Relaxed structures from a DFT study of interstitial H in amorphous In-Ga-Zn oxide (In:Ga:Zn = 10:1:1)

They can include metastable forms and reference structures, such as a clean host or a free molecule. Learned potentials proposed many of the starting structures, and made any amorphous part.

A periodic cell (Ga6HIn60O105Zn6, charge -1), relaxed in HSE06:
178
Lattice="13.3438 0 0 0 13.3438 0 0 0 13.3438" pbc="T T T"
In 8.309 7.044 0.142
O 3.301 1.863 0.227
O 6.028 1.041 0.304
In 11.841 1.528 0.28
O 0.364 2.534 0.317
O 4.236 5.987 0.313
O 9.297 8.994 0.444
O 6.489 9.194 0.409
Ga 11.159 9.324 0.412
O 6.976 5.467 0.53
In 3.404 3.965 0.583
O 8.035 12.13 0.69
O 11.424 11.145 0.803
O 4.276 11.939 0.885
O 1.164 10.686 0.992
In 6.702 3.118 1.098
O 12.838 5.097 1.115
Ga 1.825 8.977 1.196
O 10.636 2.901 1.276
In 11.147 6.081 1.676
O 11.663 8.155 1.719
O 3.583 9.046 1.687
In 5.256 10.289 1.662
In 9.902 12.491 1.684
Zn 0.341 3.533 1.917
In 4.91 0.265 1.967
In 5.356 5.888 2.026
O 11.932 0.184 2.14
In 13.136 11.75 2.11
O 5.094 3.815 2.157
O 9.078 6.882 2.189
O 2.187 4.207 2.339
In 9.351 8.838 2.786
O 1.359 8.143 2.863
O 6.376 1.332 3.01
In 9.724 2.519 3.046
O 7.929 3.608 3.042
O 9.435 10.873 2.966
O 5.957 11.91 3.023
O 9.176 0.494 3.104
O 3.289 0.972 3.079
O 10.535 4.811 3.317
In 1.714 6.025 3.381
O 3.825 6.454 3.364
O 6.679 6.287 3.539
O 12.513 10.405 3.581
O 0.239 2.748 3.683
In 12.753 8.304 3.737
O 5.463 9.126 3.659
In 8.604 5.507 3.789
O 13.032 6.151 3.836
In 3.301 8.751 3.755
O 0.704 12.72 3.816
In 2.559 2.835 3.95
In 7.481 13.111 4.001
In 12.479 0.845 4.174
O 3.236 10.821 4.185
O 10.738 8.32 4.321
In 6.317 2.88 4.369
In 12.225 4.252 4.429
Zn 10.633 10.854 4.44
Ga 6.496 7.85 4.471
In 2.748 12.908 4.475
O 8.107 8.674 4.608
O 11.019 2.381 4.682
In 5.322 10.952 4.814
O 4.418 3.524 4.885
O 2.012 4.815 5.199
O 11.558 12.408 5.199
In 4.01 5.742 5.388
O 2.798 7.54 5.361
In 0.07 11.241 5.388
O 7.148 11.733 5.643
O 7.175 1.151 5.659
O 2.55 1.63 5.68
O 8.908 6.253 5.745
Ga 9.539 8.165 5.734
O 0.231 9.091 5.707
O 4.451 12.661 5.819
O 7.381 3.877 5.934
O 5.738 7.09 5.966
O 12.976 1.164 6.236
O 9.866 10.223 6.173
O 1.734 12.22 6.288
O 12.304 4.47 6.475
O 4.735 9.931 6.554
Zn 0.826 5.162 6.749
In 3.874 2.837 6.892
In 8.343 2.23 7.025
In 11.431 2.204 6.991
In 6.96 5.627 6.952
In 1.882 8.239 6.986
In 5.983 13.281 7.081
O 9.914 0.695 7.209
In 1.335 0.766 7.187
O 4.622 4.821 7.183
O 10.56 7.66 7.191
In 8.071 10.634 7.222
In 10.775 12.154 7.18
In 10.463 5.545 7.322
In 12.247 8.758 7.344
In 3.371 11.31 7.257
O 12.515 10.988 7.386
O 9.968 3.504 7.61
O 0.27 7.056 7.571
O 5.444 1.835 7.756
In 5.392 8.473 7.826
O 7.523 8.796 7.936
O 1.99 9.986 8.162
O 3.448 7.638 8.278
O 2.56 1.959 8.384
O 7.011 12.027 8.433
O 1.855 4.984 8.455
O 8.534 5.64 8.47
O 4.327 12.546 8.629
O 6.094 6.643 8.662
O 9.645 11.142 8.72
O 12.187 1.902 9.031
O 7.813 2.515 9.002
In 4.047 5.759 9.019
O 1.197 12.929 9.014
O 11.564 5.518 9.121
In 0.295 10.957 9.234
O 12.406 9.105 9.413
In 0.26 6.088 9.502
Ga 8.343 4.166 9.613
In 7.865 7.41 9.55
O 4.865 9.663 9.575
In 5.779 2.661 9.657
In 3.071 0.343 9.882
In 2.062 3.391 9.933
O 4.054 3.855 9.883
In 11.539 3.585 9.988
In 2.916 8.997 9.995
Zn 8.553 12.133 9.97
In 5.655 11.644 10.113
In 10.565 9.745 10.17
O 12.059 12.07 10.161
In 13.136 0.586 10.319
O 9.659 7.899 10.404
O 0.215 4.128 10.456
O 6.752 4.357 10.484
O 1.635 7.354 10.48
O 4.797 1.19 10.776
O 9.71 4.424 10.78
Zn 10.732 6.369 10.92
O 4.455 6.556 10.946
O 1.356 10.207 10.874
O 1.654 1.537 10.954
H 2.948 11.282 10.995
O 7.295 13.069 10.998
O 6.832 10.272 11.194
O 3.594 11.983 11.212
O 12.585 6.493 11.487
O 9.589 11.081 11.486
O 7.146 7.239 11.646
In 0.177 8.495 11.566
In 5.569 8.703 11.753
In 5.821 5.398 12.014
O 3.586 8.857 12.048
O 11.602 3.117 12.057
O 11.793 9.517 12.064
In 11.377 12.015 12.163
O 12.845 0.176 12.349
In 2.817 6.808 12.308
O 2.087 4.777 12.445
Ga 4.766 1.737 12.492
In 13.331 4.571 12.523
O 5.244 3.506 12.734
In 7.958 0.477 12.789
Zn 1.546 1.204 12.945
In 9.786 3.8 12.86
In 8.022 10.464 12.86
O 10.148 0.232 13.107
O 8.178 2.563 13.118
O 10.045 5.867 13.142
O 1.226 7.845 13.277
In 2.435 12.115 13.302
